Relaxed crystal structures

Pr2NiO4 (Cmce), relaxed in r2SCAN+U:
{"group": "Cmce", "cell": {"a": 5.402, "b": 12.33, "c": 5.614}, "sites": [["Pr", "8f", 0, 0.1362, 0.4849], ["Ni", "4a", 0, 0, 0], ["O", "8e", 0.25, 0.4849, 0.25], ["O", "8f", 0, 0.1775, 0.0575]]}

NiSbAsO4 (Pbam), relaxed in r2SCAN+U:
{"group": "Pbam", "cell": {"a": 8.673, "b": 7.882, "c": 5.795}, "sites": [["Ni", "4f", 0, 0.5, 0.2445], ["As", "4g", 0.185, 0.1538, 0], ["Sb", "4h", 0.3185, 0.3343, 0.5], ["O", "8i", 0.1651, 0.3039, 0.2397], ["O", "4g", 0.115, 0.6392, 0], ["O", "4h", 0.3597, 0.0871, 0.5]]}

NiSbAsO4 (Pmc21), relaxed in r2SCAN+U:
{"group": "Pmc2_1", "cell": {"a": 5.81, "b": 8.472, "c": 8.17}, "sites": [["Ni", "4c", 0.2505, 0.2506, 0], ["As", "2a", 0, 0.9324, 0.1846], ["Sb", "2a", 0, 0.5849, 0.8344], ["As", "2b", 0.5, 0.4427, 0.6747], ["Sb", "2b", 0.5, 0.0824, 0.3522], ["O", "4c", 0.2365, 0.077, 0.1885], ["O", "4c", 0.2637, 0.43, 0.8214], ["O", "2a", 0, 0.8829, 0.3904], ["O", "2a", 0, 0.6107, 0.5959], ["O", "2b", 0.5, 0.6483, 0.6493], ["O", "2b", 0.5, 0.8568, 0.3744]]}

La8Ni3CoO16 (C2/m), relaxed in r2SCAN+U:
{"group": "C2/m", "cell": {"a": 7.856, "b": 7.853, "c": 12.472, "beta": 90.05}, "sites": [["Co", "2a", 0, 0, 0], ["Ni", "2b", 0, 0.5, 0], ["Ni", "4f", 0.25, 0.25, 0.5], ["La", "4i", 0.9898, 0, 0.3643], ["La", "4i", 0.5105, 0, 0.3636], ["La", "8j", 0.2517, 0.2618, 0.8622], ["O", "4i", 0.0447, 0, 0.1817], ["O", "4i", 0.46, 0, 0.1779], ["O", "8j", 0.2503, 0.2101, 0.6777], ["O", "4i", 0.2501, 0, 0.9787], ["O", "4i", 0.2508, 0, 0.4799], ["O", "4g", 0, 0.25, 0], ["O", "4h", 0, 0.2504, 0.5]]}

La16Ni7CoO32 (P2/m), relaxed in r2SCAN+U:
{"group": "P2/m", "cell": {"a": 7.851, "b": 7.849, "c": 12.455, "beta": 90.03}, "sites": [["Co", "1a", 0, 0, 0], ["Ni", "1e", 0.5, 0.5, 0], ["Ni", "1b", 0, 0.5, 0], ["Ni", "1d", 0.5, 0, 0], ["Ni", "4o", 0.2502, 0.2501, 0.5001], ["La", "2m", 0.9899, 0, 0.3641], ["La", "2n", 0.4895, 0.5, 0.3637], ["La", "2m", 0.5104, 0, 0.3635], ["La", "2n", 0.0106, 0.5, 0.3635], ["La", "4o", 0.2516, 0.2615, 0.8629], ["La", "4o", 0.7502, 0.7607, 0.8627], ["O", "2m", 0.0448, 0, 0.1817], ["O", "2n", 0.5392, 0.5, 0.1778], ["O", "2m", 0.4608, 0, 0.1777], ["O", "2n", 0.9601, 0.5, 0.178], ["O", "4o", 0.2509, 0.2112, 0.6779], ["O", "4o", 0.7494, 0.7098, 0.6776], ["O", "2m", 0.2501, 0, 0.9787], ["O", "2n", 0.75, 0.5, 0.9802], ["O", "2m", 0.2508, 0, 0.4801], ["O", "2n", 0.7501, 0.5, 0.48], ["O", "2i", 0, 0.25, 0], ["O", "2j", 0.5, 0.25, 0], ["O", "2k", 0, 0.2505, 0.5], ["O", "2l", 0.5, 0.2502, 0.5]]}

SrLa3MgCoO8 (Amm2), relaxed in r2SCAN+U:
{"group": "Amm2", "cell": {"a": 5.499, "b": 5.431, "c": 12.65}, "sites": [["Co", "2a", 0, 0, 0], ["Mg", "2b", 0.5, 0, 0.4957], ["La", "2a", 0, 0, 0.3543], ["La", "2a", 0, 0, 0.632], ["La", "2b", 0.5, 0, 0.8551], ["Sr", "2b", 0.5, 0, 0.136], ["O", "2a", 0, 0, 0.1668], ["O", "2a", 0, 0, 0.8165], ["O", "2b", 0.5, 0, 0.67], ["O", "2b", 0.5, 0, 0.3264], ["O", "8f", 0.244, 0.2485, -0.0083]]}

SrLa3MgCoO8 (Cm), relaxed in r2SCAN+U:
{"group": "Cm", "cell": {"a": 12.893, "b": 5.359, "c": 5.41, "beta": 90.01}, "sites": [["Sr", "2a", 0, 0, 0], ["La", "2a", 0.215, 0, 0.5067], ["La", "2a", 0.4961, 0, 0.4909], ["La", "2a", 0.7169, 0, 0.9934], ["Mg", "2a", 0.3593, 0, 0.9987], ["Co", "2a", 0.8588, 0, 0.4984], ["O", "2a", 0.0359, 0, 0.484], ["O", "2a", 0.1918, 0, 0.9762], ["O", "2a", 0.531, 0, 0.0257], ["O", "2a", 0.6759, 0, 0.5269], ["O", "4b", 0.3493, 0.2567, 0.2582], ["O", "4b", 0.36, 0.2556, 0.7377]]}

La8Ni3CoO16 (C2/m), relaxed in r2SCAN:
{"group": "C2/m", "cell": {"a": 7.81, "b": 7.808, "c": 12.494, "beta": 90.06}, "sites": [["Co", "2a", 0, 0, 0], ["Ni", "2b", 0, 0.5, 0], ["Ni", "4f", 0.25, 0.25, 0.5], ["La", "4i", 0.991, 0, 0.3646], ["La", "4i", 0.5093, 0, 0.3639], ["La", "8j", 0.252, 0.2607, 0.8624], ["O", "4i", 0.0398, 0, 0.1812], ["O", "4i", 0.4646, 0, 0.1772], ["O", "8j", 0.2504, 0.2151, 0.677], ["O", "4i", 0.2496, 0, 0.9812], ["O", "4i", 0.2509, 0, 0.4827], ["O", "4g", 0, 0.2496, 0], ["O", "4h", 0, 0.2505, 0.5]]}

La8Ni3CoO16 (P2/m), relaxed in r2SCAN+U:
{"group": "P2/m", "cell": {"a": 5.624, "b": 5.472, "c": 12.481, "beta": 90.05}, "sites": [["Co", "1a", 0, 0, 0], ["Ni", "1e", 0.5, 0.5, 0], ["Ni", "1f", 0, 0.5, 0.5], ["Ni", "1g", 0.5, 0, 0.5], ["La", "2m", 0.4839, 0, 0.1376], ["La", "2m", 0.9871, 0, 0.3642], ["La", "2n", 0.4872, 0.5, 0.6364], ["La", "2n", 0.9876, 0.5, 0.8621], ["O", "2m", 0.0595, 0, 0.1815], ["O", "2m", 0.5543, 0, 0.3223], ["O", "2n", 0.0547, 0.5, 0.6776], ["O", "2n", 0.5554, 0.5, 0.822], ["O", "4o", 0.2506, 0.2506, 0.4862], ["O", "4o", 0.2499, 0.2504, 0.9854]]}

La8Ni3CoO16 (Pmma), relaxed in r2SCAN+U:
{"group": "Pmma", "cell": {"a": 7.856, "b": 7.852, "c": 12.472}, "sites": [["La", "4i", 0.0106, 0, 0.3638], ["La", "4j", 0.0101, 0.5, 0.6359], ["La", "4k", 0.25, 0.2374, 0.8624], ["La", "4k", 0.25, 0.261, 0.1379], ["Ni", "2a", 0, 0, 0], ["Ni", "4k", 0.25, 0.2498, 0.5003], ["Co", "2b", 0, 0.5, 0], ["O", "2e", 0.25, 0, 0.0198], ["O", "2e", 0.25, 0, 0.5201], ["O", "2f", 0.25, 0.5, 0.4801], ["O", "2f", 0.25, 0.5, 0.9772], ["O", "4g", 0, 0.25, 0], ["O", "4h", 0, 0.2493, 0.5], ["O", "4i", 0.04, 0, 0.822], ["O", "4j", 0.0447, 0.5, 0.1816], ["O", "4k", 0.25, 0.2088, 0.3225], ["O", "4k", 0.25, 0.2884, 0.6779]]}
